Relaxed surfaces of Ta4C5 (I4/m)

Miller indices refer to the conventional cell with roughly a = 6.9 Å, c = 4.4 Å. A slab's termination, or an adsorbate's site, needn't be the most stable one. Unless it was free, the lattice is the bulk crystal's, which may come from another functional.

A (130) slab (20 C and 16 Ta atoms), relaxed in r2SCAN:
36
Lattice="4.3709 0 0 -2.1854 11.1299 0 0 0 21.7085" pbc="T T F"
C 0 6.702 7.265
C 0 11.008 7.404
Ta 0 0.046 7.541
C 0 2.221 7.542
C 2.185 8.877 7.541
Ta 0 4.409 7.62
C 2.185 4.551 7.564
Ta 2.185 6.694 7.654
Ta 0 8.87 7.667
C 0 0.014 9.574
Ta 0 2.168 9.733
C 0 4.358 9.655
Ta 2.185 4.445 9.685
C 2.185 6.675 9.72
C 0 8.965 9.735
C 2.185 2.201 9.828
Ta 2.185 8.856 9.804
Ta 2.185 0.066 9.914
Ta 2.185 6.612 11.793
C 2.186 4.477 11.88
Ta 0 8.953 11.904
C 2.186 0.002 11.988
Ta 2.186 2.233 12.023
Ta 0 4.509 11.975
C 2.186 8.843 11.973
C 0 2.32 12.053
C 0 6.664 12.134
Ta 2.186 8.938 14.041
C 2.186 2.127 14.144
Ta 0 2.269 14.088
Ta 0 11.114 14.054
C 0 4.457 14.166
Ta 0 6.632 14.167
C 0 8.93 14.167
C 2.185 6.8 14.305
C 2.186 11.105 14.444

A (130) slab with F added as an adsorbate (40 C, 1 F and 32 Ta atoms), relaxed in r2SCAN with the first 36 atoms held:
73
Lattice="8.7417 0 0 -2.1854 11.1299 0 0 0 21.7085" pbc="T T F"
C 0 6.702 6.015
C 4.371 6.702 6.015
C 0 11.008 6.154
C 4.371 11.008 6.154
Ta 0 0.046 6.291
Ta 4.371 0.046 6.291
C 0 2.221 6.292
C 4.371 2.221 6.292
C 2.185 4.551 6.314
C 6.556 4.551 6.314
C 2.185 8.877 6.291
C 6.556 8.877 6.291
Ta 0 4.409 6.37
Ta 4.371 4.409 6.37
Ta 2.185 6.694 6.404
Ta 6.556 6.694 6.404
Ta 0 8.87 6.417
Ta 4.371 8.87 6.417
C 0 0.014 8.324
C 4.371 0.014 8.324
C 0 4.358 8.405
Ta 2.185 4.445 8.435
C 4.371 4.358 8.405
Ta 6.556 4.445 8.435
Ta 0 2.168 8.483
Ta 4.371 2.168 8.483
C 2.185 6.676 8.47
C 6.556 6.676 8.47
C 0 8.965 8.485
C 4.371 8.965 8.485
C 2.185 2.2 8.578
C 6.556 2.2 8.578
Ta 2.185 8.855 8.554
Ta 6.556 8.855 8.554
Ta 2.185 0.066 8.664
Ta 6.556 0.066 8.664
C 2.181 4.484 10.626
C 6.563 4.484 10.627
Ta 2.147 6.615 10.6
Ta 6.594 6.615 10.599
Ta 4.371 8.933 10.638
C 2.187 0.001 10.726
Ta 4.371 4.526 10.701
C 2.185 8.848 10.717
C 6.557 8.848 10.718
Ta 0 8.893 10.651
C 4.37 11.128 10.731
Ta 2.178 2.244 10.767
C -0.001 2.306 10.785
C 4.372 2.325 10.792
Ta 6.564 2.251 10.765
Ta 0 4.546 10.767
C 0 6.667 10.84
C 4.371 6.67 10.856
Ta -0.001 2.257 12.829
Ta 4.371 2.266 12.818
Ta 2.186 8.944 12.783
Ta 6.556 8.944 12.784
Ta 0.001 11.102 12.79
Ta 4.369 11.111 12.795
C 2.19 2.108 12.879
C 6.555 2.118 12.883
C 0.002 4.411 12.913
C 4.369 4.455 12.899
Ta 4.373 6.642 12.891
C 0 8.916 12.913
C 4.371 8.927 12.908
C 2.202 6.803 12.979
C 6.537 6.801 12.981
Ta 0.002 6.6 13.18
C 2.186 11.099 13.166
C 6.557 11.098 13.174
F 0.002 6.632 15.064
